Relaxed structures from a DFT study of the recoil ejection of SiCl3 from the surface of initially bare Si(100), with buckled dimers (p(2×2)), then modified (added Cl: 8.5 per nm²)

They can include metastable forms, forms that only their symmetry keeps from distorting, and reference structures, such as a clean host or a free molecule. Many lattices were held, and may come from another functional. Learned potentials proposed many of the starting structures, and made any amorphous part.

A slab (10 Cl, 16 H and 56 Si atoms), relaxed in r2SCAN with the first 32 atoms held:
82
Lattice="10.8715 0 0 0 10.8715 0 0 0 26.6" pbc="T T F"
H 0.814 0.797 2.007
H 6.227 0.815 2
H 1.92 1.904 2.007
H 7.338 1.927 2
H 3.515 3.532 2.007
H 8.969 3.509 2
H 4.622 4.638 2.007
H 10.08 4.62 2
H 6.25 6.233 2.007
H 0.791 6.251 2
H 7.356 7.339 2.007
H 1.903 7.362 2
H 3.533 8.945 2
H 8.951 8.968 2.007
H 4.644 10.056 2
H 10.057 10.074 2.007
Si 0 0 2.929
Si 5.436 0 2.929
Si 2.718 2.718 2.929
Si 8.154 2.718 2.929
Si 0 5.436 2.929
Si 5.436 5.436 2.929
Si 2.718 8.154 2.929
Si 8.154 8.154 2.929
Si 4.077 1.359 4.287
Si 9.513 1.359 4.287
Si 1.359 4.077 4.287
Si 6.795 4.077 4.287
Si 4.077 6.795 4.287
Si 9.513 6.795 4.287
Si 1.359 9.513 4.287
Si 6.795 9.513 4.287
Si 0.004 2.712 5.639
Si 5.46 2.702 5.641
Si 8.183 5.405 5.632
Si 0.008 8.14 5.642
Si 5.384 8.213 5.625
Si 2.731 10.858 5.644
Si 8.13 0.012 5.668
Si 2.709 5.447 5.665
Si 6.779 6.825 6.838
Si 1.372 1.34 6.966
Si 9.533 4.037 7.04
Si 4.114 4.073 6.961
Si 9.499 9.485 6.968
Si 6.781 1.379 7.088
Si 1.339 6.806 7.063
Si 4.062 9.551 7.093
Si 5.517 5.488 8.228
Si 2.769 2.692 8.284
Si 8.107 8.076 8.258
Si 10.859 10.849 8.29
Si 10.844 5.42 8.431
Si 5.413 0.056 8.509
Si 8.162 2.733 8.476
Si 2.682 8.18 8.454
Si 4.136 6.75 9.637
Si 1.441 4.027 9.664
Si 6.999 4.411 9.688
Si 9.171 6.534 9.686
Si 6.846 9.462 9.688
Si 9.548 1.278 9.76
Si 1.218 9.502 9.782
Si 4.064 1.501 9.878
Si 0.479 2.281 10.89
Si 3.22 4.999 10.883
Si 10.207 8.408 10.905
Si 8.658 10.277 10.933
Si 2.113 0.526 11.007
Si 5.097 3.451 10.98
Si 5.547 8.029 10.997
Cl 6.73 6.869 12.23
Cl 4.385 9.131 12.266
Cl 2.565 5.711 12.7
Cl 0.114 2.941 12.807
Cl 10.679 7.991 12.863
Cl 8.214 10.63 12.908
Cl 2.093 0.201 13.045
Si 5.782 3.12 13.214
Cl 7.815 3.282 13.177
Cl 5.262 1.287 13.917
Cl 5.114 4.487 14.563
